Relaxed point defects in AlSc2Cu3O6 (R-3c)

Each is one defect in a periodic cell, named by the atoms that it adds and removes. Nearby atoms may have rearranged, and its site needn't be the most stable one. Unless it was free, the lattice is the bulk crystal's, which may come from another functional.

One interstitial Cu atom (Al16Cu49O96Sc32, charge +1), loosely relaxed in r2SCAN:
193
Lattice="2.6815 -7.7407 11.2954 -8.0444 1.5481 11.2954 -10.7258 -9.2888 0" pbc="T T T"
O -3.483 -3.216 0.989
O -0.84 -1.414 0.991
Cu -9.001 -9.394 2.822
Cu -6.139 -7.739 2.824
Cu -9.011 -6.105 2.823
Cu -6.31 -4.742 2.825
Cu -3.465 -3.1 2.818
Cu -0.954 -1.456 2.817
O -8.887 -9.429 4.647
O -3.722 -6.171 4.65
O -0.845 -4.784 4.647
O -3.486 -2.984 4.646
O -1.041 -1.523 4.644
O -3.527 -0.136 4.648
O -11.526 -7.632 4.653
O -6.166 -7.628 4.65
O -9.086 -6.173 4.653
O -6.208 -4.785 4.651
Al -8.05 -10.838 5.638
Sc -13.412 -7.743 5.586
Sc -8.046 -7.742 5.581
Al -5.364 -6.193 5.646
Sc -5.367 -3.098 5.581
Sc -0.005 -3.096 5.575
Al -2.686 -1.55 5.638
Sc -10.727 -9.294 5.705
Sc -5.363 -9.287 5.701
Al -10.725 -6.2 5.67
Sc -8.044 -4.645 5.71
Sc -2.686 -4.644 5.706
O -9.692 -10.861 6.641
O -12.609 -9.405 6.631
O -7.244 -9.407 6.63
O -9.885 -7.608 6.645
O -4.523 -7.605 6.64
O -7.009 -6.22 6.639
O -1.644 -6.214 6.642
O -9.928 -4.751 6.641
O -4.565 -4.758 6.64
O 0.799 -4.752 6.634
O -7.207 -2.959 6.635
O -1.841 -2.957 6.632
O -4.327 -1.573 6.635
O -12.374 -6.223 6.653
Cu -9.944 -13.939 8.462
Cu -7.094 -12.291 8.462
Cu -9.786 -10.949 8.468
Cu -4.407 -10.928 8.482
Cu -12.641 -9.284 8.453
Cu -7.26 -9.271 8.454
Cu -15.135 -7.642 8.471
Cu -9.766 -7.634 8.469
Cu -4.41 -7.637 8.469
Cu -12.46 -6.293 8.481
Cu -7.089 -6.285 8.467
Cu -1.732 -6.293 8.471
Cu -9.945 -4.639 8.47
Cu -4.583 -4.642 8.469
Cu -7.093 -2.995 8.465
Cu -1.736 -2.996 8.457
Cu -4.419 -1.652 8.462
Cu -7.266 -0.001 8.468
O -9.916 -13.822 10.295
O -12.368 -12.364 10.289
O -6.996 -12.382 10.286
O -9.9 -10.99 10.307
O -4.527 -10.974 10.31
O -12.612 -9.173 10.283
O -7.236 -9.154 10.285
O -1.881 -9.176 10.306
O -15.046 -7.723 10.304
O -9.674 -7.711 10.299
O -4.325 -7.717 10.302
O 1.041 -7.717 10.306
O -12.557 -6.335 10.312
O -7.199 -6.324 10.297
O -1.837 -6.329 10.302
O -9.925 -4.538 10.301
O -4.557 -4.526 10.302
O -12.369 -3.078 10.289
O -7.004 -3.073 10.297
O -9.883 -1.688 10.298
O -4.527 -1.687 10.292
O -7.242 0.112 10.299
Sc -8.032 -13.961 11.215
Sc -8.002 -10.833 11.236
Sc -16.095 -9.291 11.233
Sc -10.739 -9.26 11.158
Sc -5.347 -9.285 11.249
Sc 0.001 -9.297 11.233
Sc -2.684 -4.65 11.232
Sc -13.407 -4.644 11.231
Sc -8.041 -4.637 11.226
Al -10.744 -12.418 11.259
Al -5.356 -12.391 11.302
Sc -13.428 -10.84 11.317
Al -13.407 -7.743 11.299
Al -8.03 -7.721 11.286
Al -2.679 -7.742 11.295
Al -10.725 -3.097 11.289
Al -5.365 -3.096 11.295
Al -8.042 1.54 11.295
Sc -2.675 -10.842 11.353
Sc -16.078 -6.2 11.361
Sc -10.724 -6.182 11.371
Sc -5.363 -6.187 11.351
Sc -0.001 -6.205 11.355
Sc -8.046 -1.549 11.352
O -8.84 -15.597 12.29
O -11.561 -13.792 12.284
O -6.21 -13.801 12.289
O -9.077 -12.415 12.297
O -3.721 -12.409 12.292
O -11.544 -10.951 12.307
O -6.19 -10.955 12.274
O -14.241 -9.165 12.287
O -3.52 -9.154 12.29
O -8.878 -9.147 12.301
O -17.125 -7.767 12.29
O -11.751 -7.787 12.281
O -6.403 -7.761 12.295
O -1.036 -7.765 12.289
O -14.201 -6.313 12.293
O -8.837 -6.308 12.298
O -3.483 -6.305 12.288
O -11.569 -4.506 12.289
O -6.202 -4.505 12.288
O -9.082 -3.124 12.286
O -3.711 -3.114 12.287
O -6.163 -1.664 12.285
Cu -9.72 -10.758 13.449
Cu -8.806 -15.484 14.12
Cu -11.687 -13.84 14.112
Cu -8.862 -12.8 14.131
Cu -14.309 -12.417 14.119
Cu -6.155 -10.835 14.103
Cu -14.312 -9.261 14.12
Cu -3.628 -9.194 14.118
Cu -11.678 -7.851 14.112
Cu -6.321 -7.83 14.128
Cu -0.955 -7.847 14.117
Cu -8.798 -6.177 14.13
Cu -3.46 -6.199 14.117
Cu -11.681 -4.536 14.118
Cu -6.319 -4.543 14.114
Cu -9.002 -3.195 14.115
Cu -6.149 -1.547 14.112
Cu -11.936 -10.861 14.155
Cu -8.813 -8.807 14.172
O -11.764 -13.907 15.941
O -16.893 -10.721 15.938
O -6.167 -10.726 15.934
O -3.724 -9.264 15.944
O -11.567 -7.879 15.939
O -3.483 -6.075 15.944
O -6.404 -4.622 15.941
O -8.879 -12.559 15.955
O -14.241 -12.51 15.951
O -11.571 -10.727 15.961
O -14.441 -9.278 15.951
O -9.067 -9.22 15.96
O -6.217 -7.874 15.956
O -8.838 -6.082 15.96
Al -13.407 -13.934 16.939
Sc -13.418 -10.837 16.945
Sc -8.048 -10.836 16.851
Al -10.732 -9.28 16.935
Al -5.365 -9.29 16.936
Sc -10.726 -6.189 16.881
Sc -5.361 -6.191 16.878
Al -8.046 -4.64 16.943
Sc -16.095 -12.386 16.988
Sc -10.727 -12.39 17.005
Sc -2.685 -7.742 17.003
Sc -8.04 -7.732 17.073
O -12.567 -15.345 17.935
O -15.05 -13.95 17.93
O -12.599 -12.514 17.95
O -15.271 -10.7 17.939
O -9.885 -10.696 17.911
O -7.004 -9.332 17.936
O -4.568 -7.854 17.934
O -9.941 -7.848 17.948
O -7.192 -6.035 17.949
O -12.366 -9.297 17.95
Cu -9.775 -10.734 19.749
Cu -15.131 -14.041 19.76
Cu -12.622 -12.4 19.778
Cu -7.09 -9.404 19.765
Cu -9.956 -7.742 19.775
Cu -7.085 -6.083 19.775
O -15.24 -14.079 21.592
O -12.607 -12.276 21.605

Sc in place of one Cu atom (Al16Cu47O96Sc33, charge +2), relaxed in r2SCAN:
192
Lattice="2.6815 -7.7407 11.2954 -8.0444 1.5481 11.2954 -10.7258 -9.2888 0" pbc="T T T"
O -3.475 -3.223 0.996
O -0.84 -1.423 0.989
Cu -8.994 -9.408 2.826
Cu -6.115 -7.746 2.82
Cu -9.007 -6.078 2.805
Cu -6.316 -4.751 2.827
Cu -3.45 -3.098 2.827
Cu -0.95 -1.45 2.819
O -9.097 -6.14 4.634
O -8.881 -9.436 4.662
O -11.52 -7.609 4.655
O -6.136 -7.633 4.651
O -3.719 -6.153 4.651
O -6.211 -4.784 4.658
O -0.839 -4.765 4.653
O -3.473 -2.974 4.659
O -1.033 -1.519 4.653
O -3.515 -0.13 4.66
Sc -8.038 -7.703 5.44
Al -8.044 -10.834 5.642
Sc -13.42 -7.731 5.588
Al -10.731 -6.169 5.634
Al -5.356 -6.181 5.65
Sc -5.36 -3.085 5.575
Sc -0.008 -3.096 5.574
Sc -10.747 -9.272 5.663
Sc -8.042 -4.617 5.714
Sc -2.684 -4.639 5.714
Al -2.682 -1.539 5.656
Sc -5.352 -9.273 5.77
O -12.592 -9.39 6.65
O -9.84 -7.611 6.646
O -4.514 -7.579 6.649
O -12.358 -6.213 6.649
O -7.027 -6.233 6.63
O -1.638 -6.208 6.64
O -9.926 -4.755 6.64
O -4.568 -4.747 6.644
O 0.798 -4.74 6.647
O -7.199 -2.947 6.64
O -4.323 -1.566 6.646
O -9.666 -10.795 6.71
O -1.831 -2.947 6.652
O -7.29 -9.34 6.76
Cu -9.961 -13.94 8.473
Cu -7.118 -12.32 8.484
Cu -9.934 -11.194 8.488
Cu -4.346 -10.982 8.477
Cu -12.632 -9.291 8.48
Sc -8.237 -9.184 8.476
Cu -15.137 -7.645 8.478
Cu -4.348 -7.591 8.467
Cu -10.025 -7.308 8.458
Cu -12.469 -6.293 8.474
Cu -7.113 -6.264 8.451
Cu -1.73 -6.302 8.469
Cu -9.956 -4.632 8.465
Cu -4.577 -4.64 8.472
Cu -7.087 -2.99 8.467
Cu -1.726 -2.998 8.477
Cu -4.417 -1.646 8.475
Cu -7.262 0.002 8.467
O -7.278 -9.224 10.185
O -9.652 -7.801 10.213
O -9.931 -13.825 10.3
O -12.36 -12.366 10.305
O -7.022 -12.349 10.307
O -9.855 -10.975 10.304
O -4.513 -10.997 10.295
O -12.593 -9.19 10.311
O -1.881 -9.187 10.3
O -15.045 -7.732 10.307
O -4.32 -7.72 10.287
O 1.041 -7.724 10.296
O -7.209 -6.359 10.272
O -12.56 -6.346 10.298
O -1.835 -6.339 10.3
O -9.923 -4.55 10.291
O -4.563 -4.543 10.3
O -12.363 -3.085 10.301
O -7.002 -3.087 10.295
O -9.88 -1.698 10.294
O -4.517 -1.696 10.305
O -7.237 0.103 10.3
Sc -8.043 -13.96 11.216
Sc -16.087 -9.303 11.245
Sc -5.345 -9.304 11.18
Sc 0.003 -9.301 11.225
Sc -2.683 -4.66 11.237
Sc -13.408 -4.649 11.235
Sc -8.04 -4.645 11.229
Al -10.733 -12.413 11.313
Al -5.356 -12.398 11.289
Sc -10.743 -9.31 11.288
Al -13.408 -7.755 11.301
Al -2.678 -7.752 11.293
Al -8.037 -7.742 11.31
Al -10.721 -3.103 11.291
Al -5.363 -3.108 11.297
Al -8.043 1.535 11.293
Sc -13.42 -10.851 11.37
Sc -2.673 -10.848 11.368
Sc -16.086 -6.204 11.359
Sc -10.731 -6.194 11.361
Sc -5.353 -6.203 11.358
Sc -0.001 -6.213 11.366
Sc -8.041 -1.559 11.354
Sc -8.037 -10.878 11.473
O -6.406 -7.806 12.249
O -8.842 -15.604 12.288
O -11.573 -13.814 12.295
O -6.211 -13.797 12.276
O -9.092 -12.437 12.302
O -3.718 -12.423 12.292
O -11.518 -10.971 12.297
O -6.141 -10.944 12.285
O -14.24 -9.161 12.312
O -3.543 -9.161 12.273
O -8.874 -9.145 12.277
O -17.125 -7.773 12.292
O -11.752 -7.768 12.297
O -1.041 -7.781 12.291
O -14.2 -6.316 12.287
O -8.85 -6.331 12.264
O -3.485 -6.321 12.289
O -11.556 -4.527 12.285
O -6.209 -4.529 12.285
O -9.08 -3.14 12.284
O -3.721 -3.137 12.294
O -6.165 -1.678 12.298
Cu -8.819 -15.48 14.117
Cu -11.682 -13.838 14.126
Cu -14.363 -12.485 14.125
Cu -9.007 -12.496 14.131
Cu -11.502 -10.845 14.128
Cu -6.121 -10.823 14.116
Cu -14.363 -9.164 14.149
Cu -8.991 -9.171 14.114
Cu -3.64 -9.191 14.107
Cu -6.315 -7.862 14.094
Cu -11.684 -7.84 14.133
Cu -0.95 -7.846 14.123
Cu -8.825 -6.193 14.102
Cu -3.459 -6.195 14.121
Cu -11.671 -4.546 14.116
Cu -6.318 -4.546 14.115
Cu -8.997 -3.198 14.116
Cu -6.143 -1.549 14.13
O -6.162 -10.715 15.945
O -9.089 -9.253 15.942
O -3.716 -9.255 15.942
O -6.205 -7.868 15.931
O -8.843 -6.065 15.933
O -6.403 -4.6 15.946
O -11.763 -13.897 15.957
O -14.252 -12.503 15.955
O -8.895 -12.51 15.956
O -16.895 -10.7 15.967
O -11.53 -10.712 15.954
O -14.455 -9.218 15.994
O -11.592 -7.87 15.965
O -3.477 -6.068 15.951
Al -13.409 -13.923 16.946
Sc -13.403 -10.825 16.883
Sc -8.046 -10.818 16.873
Al -10.725 -9.277 16.946
Al -5.362 -9.275 16.935
Sc -10.719 -6.181 16.869
Sc -5.363 -6.183 16.869
Al -8.044 -4.637 16.94
Sc -16.088 -12.384 17.007
Sc -10.73 -12.37 17.013
Sc -8.042 -7.727 16.999
Sc -2.682 -7.732 17.005
O -12.564 -15.334 17.945
O -15.052 -13.947 17.938
O -12.612 -12.486 17.942
O -9.878 -10.687 17.939
O -7.005 -9.302 17.931
O -9.923 -7.842 17.932
O -4.566 -7.843 17.93
O -7.201 -6.044 17.931
O -15.256 -10.673 17.958
O -12.365 -9.308 17.952
Cu -15.136 -14.041 19.764
Cu -12.624 -12.39 19.768
Cu -9.773 -10.727 19.768
Cu -7.09 -9.383 19.76
Cu -9.94 -7.737 19.763
Cu -7.091 -6.095 19.761
O -15.241 -14.085 21.591
O -12.606 -12.283 21.594
